Relaxed point defects in SnGeSeS (Pmc21)

Each is one defect in a periodic cell, named by the atoms that it adds and removes. Nearby atoms may have rearranged, and its site needn't be the most stable one. Unless it was free, the lattice is the bulk crystal's, which may come from another functional.

One interstitial Ge atom (Ge13S12Se12Sn12, charge +2), loosely relaxed in r2SCAN+rVV10:
49
Lattice="-3.8711 8.966 0 -11.6134 0 0 0 -4.483 11.0611" pbc="T T T"
Sn -3.988 0.481 0.038
Sn -3.969 4.801 0.035
Sn -11.836 5.12 0.003
Sn -7.684 5.013 0.112
Ge -10.037 2.051 0.806
Se -11.473 -1.072 2.705
Se -3.73 -1.082 2.705
Se -7.655 -1.006 2.695
Ge -5.708 1.586 2.736
Ge -1.852 1.588 2.709
Se -11.434 3.233 2.699
Se -3.748 3.331 2.712
Ge -5.71 6.145 2.716
Ge -13.455 6.18 2.675
Ge -9.578 6.208 2.68
Se -7.65 3.263 2.778
Ge -9.407 1.396 3.202
S -13.49 5.879 5.043
S -5.723 1.349 5.106
S -1.87 1.367 5.081
S -9.608 5.91 5.052
S -5.721 5.859 5.074
Sn -3.814 -0.421 5.538
S -9.591 1.354 5.488
Sn -11.551 4.147 5.516
Sn -3.828 4.052 5.489
Sn -11.626 -0.409 5.637
Sn -7.694 4.155 5.568
Sn -7.623 -0.414 5.708
Ge -9.71 -1.903 7.865
Ge -13.655 2.764 8.145
Ge -5.844 2.754 8.149
Se -3.991 0.988 8.245
Se -11.682 5.416 8.192
Ge -5.82 -1.696 8.257
Ge -1.926 -1.642 8.278
Se -11.712 1.136 8.279
Se -7.787 1.117 8.334
Ge -9.693 2.839 8.253
Se -3.924 5.529 8.285
Se -7.77 5.593 8.276
S -9.745 -0.874 10.222
S -5.936 -1.428 10.642
S -13.676 3.01 10.565
S -6.027 3.037 10.575
S -1.97 -1.343 10.656
S -9.737 3.121 10.669
Sn -0.204 -4.357 10.998
Sn -7.847 -4.177 10.958

One interstitial Ge atom (Ge13S12Se12Sn12, charge +3, atomic moments summing to 0.7 μB), loosely relaxed in r2SCAN+rVV10:
49
Lattice="-3.8711 8.966 0 -11.6134 0 0 0 -4.483 11.0611" pbc="T T T"
Sn -3.971 0.499 0.036
Sn -3.96 4.775 0.035
Sn -7.672 4.971 0.092
Ge -10.051 2.017 0.809
Se -3.755 -1.072 2.695
Se -11.468 -1.03 2.677
Se -7.707 -0.962 2.694
Ge -1.872 1.576 2.73
Se -11.438 3.211 2.698
Se -3.772 3.327 2.711
Ge -13.461 6.198 2.701
Ge -9.595 6.228 2.724
Ge -5.708 6.186 2.713
Ge -5.704 1.59 2.751
Se -7.661 3.274 2.769
Ge -9.39 1.437 3.182
S -5.735 1.373 5.121
S -1.871 1.375 5.103
S -13.506 5.895 5.066
S -9.626 5.946 5.087
S -5.733 5.885 5.065
S -9.603 1.365 5.444
Sn -3.823 -0.404 5.539
Sn -3.847 4.064 5.477
Sn -11.566 4.164 5.521
Sn -11.632 -0.41 5.635
Sn -7.709 4.185 5.577
Sn -7.632 -0.41 5.7
Ge -9.706 -1.926 7.856
Ge -13.638 2.734 8.143
Ge -5.828 2.747 8.144
Se -3.984 0.972 8.246
Se -11.671 5.407 8.193
Ge -5.814 -1.698 8.254
Ge -1.925 -1.653 8.291
Se -11.686 1.118 8.275
Se -7.791 1.131 8.34
Ge -9.694 2.845 8.258
Se -3.931 5.497 8.286
Se -7.766 5.59 8.275
S -9.74 -0.932 10.22
S -5.935 -1.458 10.642
S -13.647 2.964 10.568
S -5.982 3.072 10.582
S -1.956 -1.378 10.671
S -9.748 3.144 10.672
Sn -0.131 -4.403 10.948
Sn -7.852 -4.173 10.942
Sn -11.817 0.607 11.056

One interstitial Ge atom (Ge13S12Se12Sn12, charge +1, atomic moments summing to 0.6 μB), loosely relaxed in r2SCAN+rVV10:
49
Lattice="-3.8711 8.966 0 -11.6134 0 0 0 -4.483 11.0611" pbc="T T T"
Sn -3.92 0.427 0.037
Sn -3.989 4.871 0.029
Sn -7.722 5.043 0.085
Ge -9.905 2.052 0.692
Se -11.467 -1.075 2.733
Se -7.648 -1.06 2.695
Ge -1.845 1.579 2.727
Se -11.414 3.23 2.708
Se -3.737 3.33 2.731
Ge -9.59 6.138 2.687
Ge -5.697 6.125 2.735
Ge -13.46 6.159 2.677
Se -7.609 7.837 2.718
Ge -5.7 1.6 2.751
Se -7.599 3.32 2.848
Ge -9.418 1.486 3.129
S -13.49 5.842 5.039
S -5.719 1.317 5.117
S -1.872 1.335 5.102
S -9.608 5.835 5.063
S -5.711 5.847 5.097
Sn -3.815 -0.456 5.537
S -9.597 1.352 5.457
Sn -3.825 4.037 5.513
Sn -11.564 4.086 5.507
Sn -11.603 -0.427 5.604
Sn -7.668 4.102 5.595
Sn -7.659 -0.445 5.662
Ge -9.717 -1.859 7.858
Ge -5.875 2.714 8.168
Ge -13.673 2.817 8.195
Ge -9.684 2.837 8.235
Se -11.683 5.445 8.197
Se -3.882 -3.351 8.308
Ge -5.807 -1.679 8.291
Ge -1.929 -1.609 8.281
Se -3.981 0.986 8.25
Se -7.816 1.068 8.303
Se -11.728 1.184 8.278
Se -3.94 5.553 8.294
S -9.785 -0.848 10.127
S -6.044 2.923 10.561
S -13.709 3.038 10.599
S -5.933 -1.395 10.666
S -1.97 -1.283 10.66
S -9.732 3.129 10.656
Sn -7.851 -4.181 10.934
Sn -0.276 -4.193 11.029
Sn -11.846 0.679 11.043

One interstitial Sn atom (Ge12S12Se12Sn13, charge +4), loosely relaxed in r2SCAN+rVV10:
49
Lattice="-3.8711 8.966 0 -11.6134 0 0 0 -4.483 11.0611" pbc="T T T"
Sn -7.796 0.464 0.064
Sn -7.834 4.838 0.097
Sn -4.03 4.891 0.112
Sn -12.134 2.096 1.25
Se -3.586 -0.921 2.732
Ge -13.483 6.028 2.736
Se -15.348 7.831 2.691
Se -11.567 7.787 2.724
Ge -5.833 1.504 2.778
Ge -9.455 1.721 2.834
Se -3.855 3.171 2.755
Se -7.546 3.359 2.78
Se -11.086 3.862 2.815
Ge -5.662 6.16 2.801
Ge -9.58 6.242 2.853
Ge -2.33 1.287 3.014
S -5.779 1.229 5.149
S -9.606 1.36 5.129
S -13.558 5.779 5.106
S -1.818 1.33 5.189
S -5.7 5.85 5.152
S -9.578 5.956 5.192
Sn -11.489 -0.519 5.479
Sn -3.868 3.972 5.541
Sn -7.754 -0.482 5.582
Sn -7.699 4.091 5.578
Sn -3.882 -0.514 5.688
Sn -11.596 4.155 5.707
Ge -5.885 2.622 8.131
Ge -1.917 -1.743 8.183
Se -11.614 1.124 8.172
Ge -13.581 2.727 8.176
Ge -9.622 2.834 8.227
Ge -9.693 -1.699 8.268
Ge -5.829 -1.668 8.293
Se -7.848 0.976 8.303
Se -3.922 0.977 8.333
Se -3.918 5.469 8.258
Se -11.68 5.561 8.315
Se -7.758 5.574 8.271
S -1.908 -1.152 10.621
S -13.56 3.001 10.63
S -5.981 2.988 10.587
S -9.725 3.188 10.648
S -5.897 -1.418 10.69
S -9.865 -1.324 10.666
Sn -3.961 4.376 10.672
Sn -11.556 0.79 10.866
Sn -3.978 -3.961 10.989

One interstitial Sn atom (Ge12S12Se12Sn13, charge +2), relaxed in r2SCAN+rVV10:
49
Lattice="-3.8711 8.966 0 -11.6134 0 0 0 -4.483 11.0611" pbc="T T T"
Sn -3.994 0.495 0.032
Sn -3.996 4.859 0.038
Sn -7.698 5.086 0.116
Sn -10.142 2.14 0.934
Se -11.533 -1.09 2.735
Se -7.667 -1.064 2.725
Se -3.76 -1.091 2.71
Ge -5.685 1.587 2.733
Ge -1.885 1.674 2.71
Se -3.801 3.368 2.737
Se -11.623 3.468 2.717
Ge -13.512 6.148 2.7
Ge -5.748 6.127 2.736
Ge -9.567 6.155 2.733
Se -7.676 3.194 2.777
Ge -9.196 1.117 3.243
S -5.747 1.326 5.103
S -1.889 1.4 5.084
S -13.529 5.87 5.074
S -9.62 5.89 5.085
S -5.766 5.857 5.091
Sn -3.814 -0.406 5.538
S -9.593 1.291 5.471
Sn -11.584 4.115 5.525
Sn -3.869 4.064 5.533
Sn -11.673 -0.415 5.615
Sn -7.714 4.13 5.588
Sn -7.605 -0.46 5.804
Ge -9.743 -1.848 7.891
Ge -5.864 2.748 8.123
Ge -13.683 2.825 8.131
Se -3.987 1.026 8.241
Ge -9.703 2.87 8.236
Se -11.687 5.492 8.213
Se -3.906 -3.35 8.274
Ge -5.812 -1.66 8.277
Ge -1.943 -1.606 8.278
Se -7.8 1.121 8.318
Se -11.735 1.2 8.25
Se -3.948 5.569 8.298
S -9.783 -0.715 10.182
S -6.098 3.005 10.542
S -13.71 3.095 10.543
S -5.952 -1.378 10.649
S -1.991 -1.265 10.649
S -9.729 3.138 10.644
Sn -7.824 -4.136 10.935
Sn -0.303 -4.376 11.014
Sn -11.908 0.778 11.029

One interstitial Sn atom (Ge12S12Se12Sn13, charge +3, atomic moments summing to 0.7 μB), relaxed in r2SCAN+rVV10:
49
Lattice="-3.8711 8.966 0 -11.6134 0 0 0 -4.483 11.0611" pbc="T T T"
Sn -7.822 0.439 0.07
Sn -7.835 4.856 0.11
Sn -4.024 4.87 0.11
Sn -11.976 2.101 1.237
Se -3.868 3.192 2.742
Ge -13.483 6.019 2.733
Ge -5.683 6.182 2.742
Se -15.343 7.821 2.689
Se -11.566 7.78 2.728
Se -3.588 -0.892 2.751
Ge -5.822 1.502 2.776
Se -7.543 3.359 2.783
Ge -9.583 6.196 2.84
Ge -9.478 1.765 2.871
Se -11.083 3.927 2.936
Ge -2.284 1.32 3.015
S -5.79 1.24 5.148
S -13.556 5.79 5.104
S -5.714 5.841 5.091
S -9.615 1.345 5.152
S -1.818 1.37 5.226
S -9.553 5.998 5.207
Sn -11.527 -0.506 5.478
Sn -3.871 3.992 5.535
Sn -7.752 -0.487 5.574
Sn -7.704 4.123 5.58
Sn -3.873 -0.49 5.674
Sn -11.586 4.172 5.738
Ge -5.912 2.605 8.136
Ge -9.708 -1.711 8.244
Ge -1.907 -1.722 8.19
Se -11.607 1.1 8.191
Ge -13.568 2.715 8.172
Ge -9.639 2.829 8.219
Se -3.936 5.481 8.194
Ge -5.822 -1.663 8.303
Se -7.88 0.963 8.289
Se -3.929 0.981 8.32
Se -11.673 5.57 8.333
Se -7.748 5.584 8.274
S -9.826 -1.325 10.626
S -1.909 -1.172 10.614
S -13.535 2.946 10.605
S -6.048 2.896 10.571
S -9.731 3.185 10.642
S -5.907 -1.417 10.695
Sn -3.995 4.322 10.662
Sn -11.576 0.785 10.897
Sn -3.953 -4.007 11.007

One interstitial Sn atom (Ge12S12Se12Sn13, charge +1, atomic moments summing to 0.6 μB), relaxed in r2SCAN+rVV10:
49
Lattice="-3.8711 8.966 0 -11.6134 0 0 0 -4.483 11.0611" pbc="T T T"
Sn -3.913 0.459 0.029
Sn -4.039 4.91 0.034
Sn -7.775 5.111 0.108
Sn -10.133 2.12 0.886
Se -11.526 -1.075 2.737
Se -7.648 -1.066 2.73
Ge -1.848 1.696 2.713
Se -3.778 3.365 2.746
Se -11.6 3.505 2.697
Ge -9.561 6.092 2.73
Ge -5.721 6.12 2.739
Ge -13.509 6.158 2.689
Se -7.621 7.839 2.722
Ge -5.659 1.581 2.763
Se -7.614 3.208 2.843
Ge -9.159 1.136 3.191
S -5.72 1.283 5.131
S -1.873 1.39 5.085
S -9.583 5.845 5.1
S -5.748 5.836 5.097
S -13.508 5.853 5.064
S -9.579 1.276 5.431
Sn -3.788 -0.438 5.542
Sn -11.562 4.088 5.513
Sn -3.844 4.052 5.542
Sn -11.651 -0.434 5.567
Sn -7.674 4.078 5.61
Sn -7.613 -0.516 5.764
Ge -9.75 -1.782 7.889
Se -11.761 1.238 8.235
Ge -5.9 2.699 8.174
Ge -13.708 2.874 8.196
Ge -9.698 2.87 8.244
Se -11.71 5.524 8.22
Se -3.908 -3.338 8.302
Ge -5.821 -1.649 8.315
Ge -1.966 -1.567 8.278
Se -3.987 1.012 8.251
Se -7.843 1.075 8.286
Se -3.969 5.604 8.28
S -9.85 -0.72 10.12
S -1.999 -1.215 10.645
S -6.104 2.832 10.577
S -9.705 3.102 10.645
S -13.769 3.165 10.583
S -5.97 -1.378 10.679
Sn -7.796 -4.106 10.931
Sn -0.468 -4.206 10.957
Sn -11.936 0.828 10.994

S in place of one Ge atom (Ge11S13Se12Sn12, charge +2), loosely relaxed in r2SCAN+rVV10:
48
Lattice="-3.8711 8.966 0 -11.6134 0 0 0 -4.483 11.0611" pbc="T T T"
Sn -7.844 0.423 0.03
Se -3.947 7.435 2.615
Ge -1.837 1.54 2.679
Ge -5.662 1.811 2.666
Se -11.518 3.334 2.706
Se -3.629 3.338 2.726
Se -7.121 3.993 2.683
Ge -9.718 6.032 2.707
Se -7.65 7.733 2.7
Se -11.642 7.773 2.677
Ge -13.466 5.893 2.796
S -9.812 1.819 2.898
Ge -5.922 6.109 3.152
S -9.642 1.438 4.928
S -5.769 1.373 5.017
S -1.858 1.304 5.063
S -13.489 5.785 5.148
S -9.655 5.881 5.089
Sn -7.671 -0.437 5.407
S -5.709 5.898 5.365
Sn -11.572 -0.427 5.592
Sn -3.862 -0.36 5.601
Sn -3.781 3.979 5.612
Sn -7.743 4.122 5.639
Sn -11.555 4.118 5.726
Se -7.84 1.125 8.147
Ge -5.857 -1.65 8.22
Se -11.655 1.09 8.184
Se -3.933 1.117 8.213
Ge -13.572 2.819 8.24
Ge -5.848 2.844 8.212
Se -7.828 5.581 8.249
Ge -9.715 -1.68 8.269
Ge -1.947 -1.672 8.288
Ge -9.715 2.868 8.277
Se -3.934 5.534 8.288
Se -11.676 5.576 8.264
S -9.738 -1.371 10.648
S -2.001 -1.379 10.642
S -5.9 -1.314 10.577
S -13.631 3.095 10.6
S -9.776 3.131 10.644
S -5.91 3.105 10.594
Sn -7.844 0.501 10.917
Sn -11.693 -4.092 11.038
Sn -3.949 -4.061 11.011
Sn -11.661 0.414 10.976
Sn -3.935 0.432 10.987

S in place of one Ge atom (Ge11S13Se12Sn12, charge +1, atomic moments summing to 0.7 μB), loosely relaxed in r2SCAN+rVV10:
48
Lattice="-3.8711 8.966 0 -11.6134 0 0 0 -4.483 11.0611" pbc="T T T"
Sn -11.7 0.383 0.034
Sn -7.839 0.429 0.047
Sn -3.948 0.414 0.008
Ge -1.896 1.564 2.709
Ge -5.694 1.748 2.671
Se -3.679 3.364 2.732
Se -7.349 3.67 2.682
Ge -9.636 6.104 2.684
Se -15.357 7.686 2.718
Se -7.636 7.777 2.702
Se -11.544 7.855 2.694
Se -11.545 3.315 2.75
Ge -5.788 6.023 2.789
Ge -13.429 6.056 2.765
S -9.911 1.763 2.975
S -9.711 1.403 4.989
S -5.747 1.363 5.043
S -1.863 1.286 5.074
S -13.474 5.825 5.128
S -9.636 5.876 5.068
S -5.709 5.876 5.136
Sn -11.623 -0.531 5.527
Sn -7.657 -0.412 5.451
Sn -3.848 -0.415 5.543
Sn -7.7 4.115 5.519
Sn -3.816 4.054 5.586
Sn -11.561 4.148 5.733
Ge -5.826 -1.655 8.224
Se -11.662 1.094 8.226
Se -7.84 1.123 8.2
Ge -5.838 2.839 8.24
Ge -9.723 -1.664 8.272
Ge -1.955 -1.686 8.251
Se -3.937 1.102 8.257
Ge -13.578 2.809 8.259
Ge -9.709 2.869 8.283
Se -3.937 5.541 8.279
Se -11.67 5.59 8.273
Se -7.816 5.569 8.25
S -5.894 -1.33 10.595
S -2.012 -1.344 10.619
S -13.629 3.099 10.628
S -5.895 3.106 10.628
S -9.764 -1.371 10.652
S -9.775 3.145 10.656
Sn -11.684 0.441 10.978
Sn -7.852 0.432 11.008
Sn -3.954 0.435 11.048

S in place of one Sn atom (Ge12S13Se12Sn11, charge +2), loosely relaxed in r2SCAN+rVV10:
48
Lattice="-3.8711 8.966 0 -11.6134 0 0 0 -4.483 11.0611" pbc="T T T"
Sn -7.852 0.53 0.015
Sn -4.013 0.586 0.089
Sn -3.973 4.71 0.083
Sn -11.731 4.813 0.078
Sn -7.865 4.823 0.119
Se -7.662 -1.067 2.738
Ge -9.624 1.658 2.713
Ge -5.731 1.665 2.697
Ge -1.841 1.679 2.709
Se -7.637 3.365 2.723
Se -3.776 3.398 2.739
Se -11.49 3.458 2.698
Ge -13.491 6.173 2.732
Ge -9.621 6.187 2.706
Ge -5.714 6.164 2.712
Se -7.614 7.881 2.674
Se -11.519 -1.037 2.815
S -5.739 1.363 5.043
S -9.618 1.459 5.106
S -1.903 1.476 5.11
S -5.755 5.848 5.065
S -13.495 5.888 5.08
S -9.593 5.913 5.09
Sn -3.819 -0.407 5.48
Sn -7.701 4.116 5.534
Sn -11.568 4.158 5.501
Sn -7.718 -0.342 5.561
Sn -11.581 -0.207 5.587
Sn -3.822 4.184 5.582
Ge -13.675 2.683 8.092
Ge -5.712 2.763 8.122
Ge -5.864 -1.755 8.214
Ge -9.768 -1.663 8.221
Se -3.967 0.943 8.215
Se -11.764 5.53 8.24
Se -3.913 5.584 8.207
Ge -1.931 -1.687 8.283
Se -11.678 1.141 8.317
Ge -9.646 2.938 8.309
Se -7.775 5.52 8.274
Se -7.732 1.212 8.352
S -5.966 -1.516 10.641
S -9.794 -1.352 10.618
S -13.855 3.007 10.614
S -5.599 3.181 10.571
S -1.986 -1.465 10.679
S -9.779 3.25 10.69
S -3.879 4.224 10.942

S in place of one Sn atom (Ge12S13Se12Sn11, charge +1, atomic moments summing to 0.7 μB), loosely relaxed in r2SCAN+rVV10:
48
Lattice="-3.8711 8.966 0 -11.6134 0 0 0 -4.483 11.0611" pbc="T T T"
Sn -7.863 0.558 0.024
Sn -3.993 0.595 0.08
Sn -3.968 4.735 0.093
Sn -7.861 4.828 0.126
Sn -11.73 4.872 0.094
Se -7.653 -1.083 2.741
Ge -9.628 1.597 2.73
Ge -1.83 1.617 2.727
Ge -5.724 1.653 2.697
Se -7.65 3.332 2.727
Se -11.489 3.38 2.718
Se -3.759 3.362 2.731
Ge -13.498 6.164 2.731
Ge -9.609 6.177 2.703
Ge -5.701 6.158 2.711
Se -7.609 7.874 2.677
Se -11.515 -1.082 2.826
S -5.739 1.359 5.042
S -9.626 1.379 5.108
S -1.879 1.399 5.111
S -5.769 5.842 5.067
S -13.46 5.866 5.08
S -9.612 5.877 5.078
Sn -3.822 -0.405 5.511
Sn -11.563 4.089 5.504
Sn -7.709 4.108 5.537
Sn -11.577 -0.367 5.586
Sn -7.707 -0.365 5.568
Sn -3.819 4.174 5.579
Se -0.032 -3.271 8.126
Ge -13.664 2.738 8.141
Ge -5.742 2.789 8.109
Ge -5.863 -1.746 8.221
Ge -9.716 -1.608 8.204
Se -3.97 0.982 8.233
Ge -1.939 -1.624 8.251
Se -11.686 1.173 8.347
Ge -9.675 2.935 8.308
Se -11.753 5.539 8.269
Se -7.777 5.551 8.278
Se -7.744 1.215 8.353
S -5.623 3.208 10.545
S -5.957 -1.501 10.645
S -9.797 -1.318 10.609
S -13.895 3.077 10.638
S -1.977 -1.417 10.654
S -9.773 3.276 10.689
S -3.933 4.322 10.854

Se in place of one Ge atom (Ge11S12Se13Sn12, charge +2), loosely relaxed in r2SCAN+rVV10:
48
Lattice="-3.8711 8.966 0 -11.6134 0 0 0 -4.483 11.0611" pbc="T T T"
Sn -7.845 0.403 0.009
Se -3.911 7.491 2.633
Ge -1.847 1.575 2.681
Ge -5.666 1.789 2.671
Se -11.549 3.407 2.69
Se -3.655 3.356 2.726
Se -7.159 3.942 2.682
Ge -9.686 6.056 2.712
Se -11.617 7.785 2.69
Se -7.63 7.752 2.694
Se -9.716 1.809 2.82
Ge -13.457 5.931 2.808
Ge -5.894 6.099 3.09
S -9.597 1.419 5.012
S -5.755 1.378 5.026
S -1.84 1.326 5.061
S -9.639 5.884 5.091
S -13.482 5.8 5.16
S -5.701 5.897 5.321
Sn -7.644 -0.444 5.448
Sn -11.569 -0.42 5.604
Sn -3.841 -0.357 5.582
Sn -3.779 3.988 5.611
Sn -7.727 4.129 5.637
Sn -11.549 4.117 5.701
Ge -5.866 -1.66 8.222
Se -11.664 1.091 8.189
Se -7.854 1.118 8.153
Se -3.941 1.107 8.219
Ge -13.584 2.817 8.24
Ge -5.855 2.832 8.218
Ge -9.736 -1.705 8.273
Ge -1.961 -1.68 8.279
Ge -9.725 2.868 8.275
Se -3.955 5.518 8.284
Se -11.69 5.562 8.26
Se -7.835 5.575 8.254
S -2.02 -1.378 10.635
S -5.912 -1.327 10.582
S -13.643 3.087 10.605
S -9.78 3.124 10.646
S -5.926 3.088 10.601
S -9.762 -1.385 10.656
Sn -7.86 0.483 10.92
Sn -11.717 -4.109 11.04
Sn -3.955 -4.067 11.019
Sn -11.685 0.417 10.98
Sn -3.949 0.425 10.993

Se in place of one Ge atom (Ge11S12Se13Sn12, charge +1, atomic moments summing to 0.7 μB), loosely relaxed in r2SCAN+rVV10:
48
Lattice="-3.8711 8.966 0 -11.6134 0 0 0 -4.483 11.0611" pbc="T T T"
Sn -11.719 0.366 0.023
Sn -7.837 0.409 0.026
Sn -3.957 0.413 0.007
Ge -1.892 1.595 2.697
Ge -5.696 1.748 2.679
Se -11.588 3.403 2.719
Se -3.692 3.37 2.736
Se -7.333 3.693 2.69
Ge -9.619 6.113 2.693
Se -15.347 7.683 2.721
Se -7.628 7.799 2.705
Se -11.538 7.852 2.701
Ge -5.781 6.035 2.789
Ge -13.423 6.055 2.785
Se -9.856 1.74 2.863
S -9.666 1.372 5.04
S -1.846 1.309 5.063
S -5.74 1.371 5.05
S -13.467 5.827 5.147
S -9.623 5.879 5.074
S -5.706 5.885 5.142
Sn -11.617 -0.524 5.534
Sn -7.638 -0.423 5.474
Sn -3.834 -0.399 5.537
Sn -7.688 4.121 5.526
Sn -3.818 4.059 5.59
Sn -11.55 4.139 5.712
Ge -5.83 -1.663 8.231
Ge -1.966 -1.691 8.249
Se -11.671 1.092 8.22
Se -7.846 1.111 8.204
Ge -5.845 2.83 8.245
Ge -9.733 -1.678 8.275
Se -3.946 1.094 8.252
Ge -13.588 2.805 8.256
Ge -9.715 2.859 8.281
Se -3.948 5.532 8.283
Se -11.678 5.578 8.274
Se -7.821 5.562 8.253
S -5.906 -1.337 10.603
S -2.025 -1.349 10.619
S -13.637 3.093 10.629
S -5.915 3.094 10.634
S -9.775 -1.379 10.659
S -9.777 3.134 10.656
Sn -11.7 0.442 10.977
Sn -7.86 0.43 11.009
Sn -3.965 0.431 11.051

Se in place of one Sn atom (Ge12S12Se13Sn11, charge +2), loosely relaxed in r2SCAN+rVV10:
48
Lattice="-3.8711 8.966 0 -11.6134 0 0 0 -4.483 11.0611" pbc="T T T"
Sn -7.812 0.507 0.034
Sn -3.998 0.552 0.076
Sn -11.743 4.818 0.076
Sn -7.867 4.826 0.109
Sn -3.975 4.752 0.07
Se -7.655 -1.082 2.733
Se -3.752 -1.085 2.69
Se -11.508 -1.025 2.707
Ge -9.611 1.679 2.711
Ge -5.737 1.66 2.701
Ge -1.84 1.67 2.717
Se -11.494 3.449 2.703
Se -7.623 3.387 2.721
Se -3.78 3.377 2.727
Ge -13.475 6.168 2.708
Ge -9.616 6.173 2.71
Ge -5.732 6.161 2.71
S -5.742 1.352 5.054
S -9.604 1.473 5.093
S -1.898 1.462 5.106
S -13.514 5.885 5.067
S -9.599 5.915 5.089
S -5.72 5.866 5.069
Sn -3.822 -0.41 5.498
Sn -7.695 4.134 5.539
Sn -3.821 4.117 5.508
Sn -11.575 4.165 5.511
Sn -7.728 -0.345 5.555
Sn -11.567 -0.209 5.578
Ge -13.636 2.717 8.1
Ge -5.752 2.759 8.122
Ge -5.863 -1.722 8.22
Se -3.948 0.976 8.247
Ge -9.757 -1.699 8.256
Ge -1.956 -1.715 8.294
Se -11.67 1.116 8.287
Se -7.761 1.163 8.338
Ge -9.664 2.899 8.288
Se -11.744 5.535 8.256
Se -7.799 5.529 8.277
Se -3.926 5.515 8.304
S -5.949 -1.471 10.637
S -9.802 -1.365 10.643
S -13.756 3.048 10.627
S -5.719 3.17 10.605
S -2.008 -1.462 10.677
S -9.769 3.213 10.676
Se -3.899 4.413 10.957

Se in place of one Sn atom (Ge12S12Se13Sn11, charge +1, atomic moments summing to 0.7 μB), loosely relaxed in r2SCAN+rVV10:
48
Lattice="-3.8711 8.966 0 -11.6134 0 0 0 -4.483 11.0611" pbc="T T T"
Sn -7.835 0.542 0.041
Sn -3.987 0.574 0.07
Sn -7.867 4.825 0.118
Sn -3.961 4.762 0.085
Sn -11.729 4.859 0.089
Se -7.651 -1.096 2.738
Ge -9.624 1.597 2.73
Ge -5.729 1.639 2.699
Ge -1.831 1.602 2.731
Se -7.65 3.328 2.727
Se -3.759 3.341 2.712
Se -11.493 3.367 2.723
Ge -5.714 6.146 2.704
Ge -13.49 6.152 2.728
Ge -9.609 6.162 2.707
Se -7.615 7.866 2.694
Se -11.52 -1.101 2.82
S -5.744 1.357 5.049
S -9.628 1.37 5.103
S -1.878 1.387 5.109
S -5.766 5.83 5.057
S -13.465 5.851 5.077
S -9.614 5.872 5.08
Sn -3.827 -0.404 5.522
Sn -11.56 4.088 5.517
Sn -7.711 4.105 5.542
Sn -3.822 4.132 5.531
Sn -11.576 -0.373 5.591
Sn -7.709 -0.375 5.565
Se -0.044 -3.28 8.097
Ge -5.77 2.796 8.127
Ge -5.855 -1.714 8.223
Ge -9.705 -1.621 8.204
Ge -1.956 -1.622 8.238
Ge -13.634 2.776 8.154
Se -3.953 1.025 8.254
Se -11.683 1.167 8.337
Se -7.759 1.189 8.337
Ge -9.68 2.916 8.302
Se -11.73 5.552 8.275
Se -7.787 5.566 8.274
S -5.94 -1.458 10.641
S -1.982 -1.421 10.641
S -9.805 -1.347 10.61
S -13.804 3.122 10.646
S -5.719 3.203 10.58
S -9.764 3.253 10.683
Se -3.945 4.505 10.9

Ge in place of one S atom (Ge13S11Se12Sn12, charge -2), relaxed in r2SCAN+rVV10:
48
Lattice="-3.8711 8.966 0 -11.6134 0 0 0 -4.483 11.0611" pbc="T T T"
Sn -11.724 4.929 0.048
Sn -3.966 4.898 0.033
Sn -7.824 4.968 0.024
Sn -11.676 0.471 0.11
Sn -7.853 0.458 0.144
Se -7.615 3.326 2.646
Se -11.525 -1.091 2.7
Ge -5.693 1.647 2.688
Ge -1.901 1.635 2.701
Se -11.56 3.326 2.677
Se -3.762 3.403 2.716
Ge -13.486 6.143 2.736
Ge -9.604 6.052 2.71
Se -11.467 7.818 2.736
Se -7.674 7.793 2.731
Ge -9.612 1.585 2.753
Ge -5.724 6.123 2.763
S -5.693 1.362 5.038
S -1.955 1.341 5.052
S -9.613 5.666 5.069
S -13.467 5.878 5.069
S -5.766 5.881 5.098
Ge -9.632 1.529 5.235
Sn -7.76 3.818 5.43
Sn -11.574 -0.371 5.544
Sn -7.721 -0.355 5.536
Sn -3.849 -0.428 5.523
Sn -11.537 3.913 5.502
Sn -3.85 4.188 5.553
Ge -5.831 -1.687 8.217
Ge -1.96 -1.666 8.232
Ge -9.662 -1.626 8.229
Ge -9.7 2.747 8.189
Se -0.028 -3.352 8.283
Se -11.723 1.082 8.315
Se -7.752 1.074 8.311
Se -3.909 1.118 8.276
Ge -13.56 2.867 8.266
Ge -5.804 2.852 8.274
Se -7.806 5.518 8.251
Se -11.676 5.588 8.309
S -9.754 -1.273 10.612
S -5.881 -1.322 10.627
S -2.044 -1.349 10.633
S -9.787 3.124 10.628
S -13.631 3.194 10.657
S -5.882 3.182 10.653
Sn -3.996 -4.053 11.029

Ge in place of one S atom (Ge13S11Se12Sn12, charge -1, atomic moments summing to 0.6 μB), relaxed in r2SCAN+rVV10:
48
Lattice="-3.8711 8.966 0 -11.6134 0 0 0 -4.483 11.0611" pbc="T T T"
Sn -11.724 4.918 0.016
Sn -7.827 4.937 0.017
Sn -3.966 4.867 0.019
Sn -11.681 0.434 0.103
Sn -7.833 0.417 0.101
Ge -5.705 1.638 2.704
Ge -1.888 1.635 2.721
Se -11.551 3.375 2.662
Se -7.604 3.368 2.655
Se -3.762 3.381 2.725
Ge -13.491 6.141 2.73
Ge -9.61 6.115 2.674
Se -11.488 7.845 2.735
Se -7.647 7.832 2.727
Se -11.522 -1.11 2.754
Ge -9.605 1.695 2.772
Ge -5.726 6.126 2.753
S -9.622 5.74 5.046
S -5.702 1.386 5.071
S -1.951 1.375 5.089
S -5.785 5.85 5.104
S -13.484 5.867 5.086
Ge -9.633 1.504 5.252
Sn -7.745 3.94 5.42
Sn -11.58 4.01 5.448
Sn -3.848 -0.415 5.537
Sn -11.622 -0.331 5.621
Sn -7.675 -0.318 5.572
Sn -3.852 4.151 5.572
Ge -5.824 -1.708 8.222
Ge -1.969 -1.711 8.223
Ge -9.664 -1.646 8.23
Ge -9.689 2.727 8.181
Se -7.813 5.477 8.226
Se -11.716 1.081 8.309
Se -7.749 1.06 8.299
Se -3.907 1.096 8.276
Ge -5.794 2.831 8.269
Ge -13.575 2.851 8.28
Se -11.664 5.566 8.267
Se -3.898 5.592 8.29
S -5.887 -1.364 10.623
S -2.04 -1.376 10.621
S -9.753 -1.296 10.608
S -9.774 3.102 10.615
S -5.877 3.155 10.645
S -13.636 3.153 10.662
Sn -3.984 -4.075 11.022
